Relaxed surfaces of RuPSe (P21/c)

Miller indices refer to the conventional cell with roughly a = 5.9 Å, b = 5.9 Å, c = 6.0 Å, beta = 112.0°. A slab's termination, or an adsorbate's site, needn't be the most stable one. Unless it was free, the lattice is the bulk crystal's, which may come from another functional.

A (100) slab (8 P, 8 Ru and 8 Se atoms), relaxed in r2SCAN:
24
Lattice="5.9431 0 0 0 6.0052 0 0 0 23.8034" pbc="T T F"
Se 3.616 2.031 7.181
Se 5.299 5.034 7.181
Ru 0.022 2.766 7.964
Ru 2.95 5.768 7.964
P 0.792 0.561 8.254
P 2.18 3.564 8.254
P 3.768 0.298 9.957
P 5.146 3.301 9.957
Ru 5.879 1.148 10.308
Ru 3.036 4.151 10.308
Se 2.276 1.825 11.009
Se 0.696 4.828 11.009
Se 5.247 1.178 12.795
Se 3.667 4.18 12.795
Ru 2.908 1.854 13.495
Ru 0.064 4.857 13.495
P 0.797 2.704 13.846
P 2.175 5.707 13.846
P 3.763 2.441 15.55
P 5.151 5.444 15.55
Ru 2.993 0.237 15.839
Ru 5.921 3.24 15.839
Se 0.644 0.971 16.623
Se 2.327 3.974 16.623
